Relaxed surfaces of KNi3SbO6 (C2/m)

Miller indices refer to the conventional cell with roughly a = 5.2 Å, b = 9.0 Å, c = 11.2 Å, beta = 98.9°. A slab's termination, or an adsorbate's site, needn't be the most stable one. Unless it was free, the lattice is the bulk crystal's, which may come from another functional.

A (11-1) slab (6 K, 18 Ni, 36 O and 6 Sb atoms, net moment 12 μB), relaxed in r2SCAN+U:
66
Lattice="5.241 0 0 1.9637 11.4799 0 0 0 27.8521" pbc="T T F"
O 5.373 2.396 7.909
O 6.383 9.045 7.929
K 0.892 4.85 8.072
Ni 2.745 7.984 8.196
Ni 1.794 1.513 8.294
O 4.369 6.943 8.293
O 3.452 0.381 8.721
Ni 1.82 10.586 8.939
O 2.742 2.948 9.245
O 3.648 9.451 9.285
Sb 5.339 8.204 9.42
Sb 4.417 1.928 9.545
O 1.76 7.185 9.731
O 0.8 0.67 9.805
K 3.466 5.29 10.258
Ni 4.493 11.062 10.367
O 6.145 9.744 10.531
O 5.267 3.272 10.689
Ni 2.742 8.666 10.974
Ni 1.801 2.428 11.069
O 4.515 7.686 11.148
O 3.439 1.247 11.295
O 3.753 10.287 12.179
O 2.678 3.808 12.288
Ni 5.412 9.093 12.398
Ni 4.456 2.797 12.491
O 1.952 8.199 12.754
O 1.036 1.696 12.998
K 3.709 6.166 13.126
Ni 2.705 0.436 13.167
O 5.413 4.218 13.693
O 6.371 10.744 13.666
Sb 2.811 9.567 13.864
Sb 1.857 3.243 13.989
O 3.537 2.066 14.186
O 4.495 8.592 14.159
Ni 5.239 0.895 14.685
K 6.2 6.645 14.726
O 3.631 11.114 14.854
O 2.716 4.612 15.098
Ni 5.452 10.013 15.361
Ni 4.497 3.717 15.454
O 1.99 9.003 15.564
O 0.914 2.523 15.674
O 4.506 0.083 16.557
O 5.394 5.124 16.704
Ni 2.866 10.382 16.783
Ni 1.926 4.144 16.878
O 4.642 9.539 17.163
O 3.764 3.066 17.321
Ni 5.415 1.748 17.485
K 6.443 7.52 17.594
O 1.904 0.66 18.047
O 2.907 5.626 18.121
Sb 5.491 10.882 18.307
Sb 4.57 4.606 18.432
O 1.02 3.36 18.568
O 1.926 9.862 18.607
Ni 2.847 2.225 18.913
O 4.493 0.95 19.132
O 5.54 5.867 19.559
Ni 2.874 11.297 19.558
Ni 1.923 4.826 19.656
K 3.776 7.961 19.78
O 3.525 3.766 19.923
O 4.536 10.415 19.943

A (111) slab (6 K, 18 Ni, 36 O and 6 Sb atoms, net moment 12 μB), relaxed in r2SCAN+U:
66
Lattice="5.241 0 0 1.7969 12.4425 0 0 0 27.56" pbc="T T F"
O 5.802 4.379 7.928
K 3.127 9.186 8.05
O 4.287 11.663 8.138
Ni 4.262 5.534 8.384
O 2.598 6.478 8.634
Ni 4.904 2.82 8.718
Ni 2.683 12.441 8.763
O 3.34 3.931 9.096
O 4.54 0.998 9.271
O 1.689 10.855 9.366
Sb 1.664 4.958 9.49
Sb 5.238 11.736 9.815
O 5.264 5.943 10.045
O 0.714 3.284 10.384
O 1.77 0.3 10.588
O 4.404 10.156 10.649
K 3.491 7.715 10.905
Ni 4.268 4.326 11.001
Ni 5.265 1.431 11.162
Ni 2.639 11.008 11.245
O 2.48 5.201 11.295
O 6.035 12.121 11.649
O 3.557 2.436 11.884
O 1.816 9.412 12.14
Ni 1.717 3.61 12.283
K 6.02 6.914 12.442
Ni 2.57 0.701 12.478
Ni 5.286 10.298 12.542
O 5.174 4.462 12.851
O 0.825 1.886 13.007
O 3.612 11.297 13.21
O 4.358 8.687 13.416
Sb 4.365 2.869 13.67
Sb 2.673 9.574 13.89
O 2.68 3.755 14.144
O 3.425 1.146 14.35
O 6.213 10.556 14.553
O 1.864 7.98 14.709
Ni 1.752 2.144 15.018
K 1.018 5.528 15.118
Ni 4.468 11.742 15.082
Ni 5.32 8.832 15.277
O 5.222 3.031 15.42
O 3.481 10.007 15.676
O 1.003 0.321 15.911
Ni 4.399 1.434 16.315
O 4.558 7.242 16.265
Ni 1.773 11.011 16.398
Ni 2.77 8.117 16.559
K 3.547 4.728 16.655
O 2.634 2.287 16.911
O 5.268 12.143 16.972
O 6.323 9.159 17.176
O 1.774 6.5 17.515
Sb 1.799 0.707 17.745
Sb 5.373 7.484 18.07
O 5.349 1.588 18.194
O 2.498 11.444 18.289
O 3.698 8.512 18.464
Ni 4.355 0.001 18.797
Ni 2.134 9.623 18.842
O 4.44 5.964 18.926
Ni 2.776 6.909 19.176
O 2.751 0.78 19.422
K 3.911 3.257 19.51
O 1.236 8.064 19.632
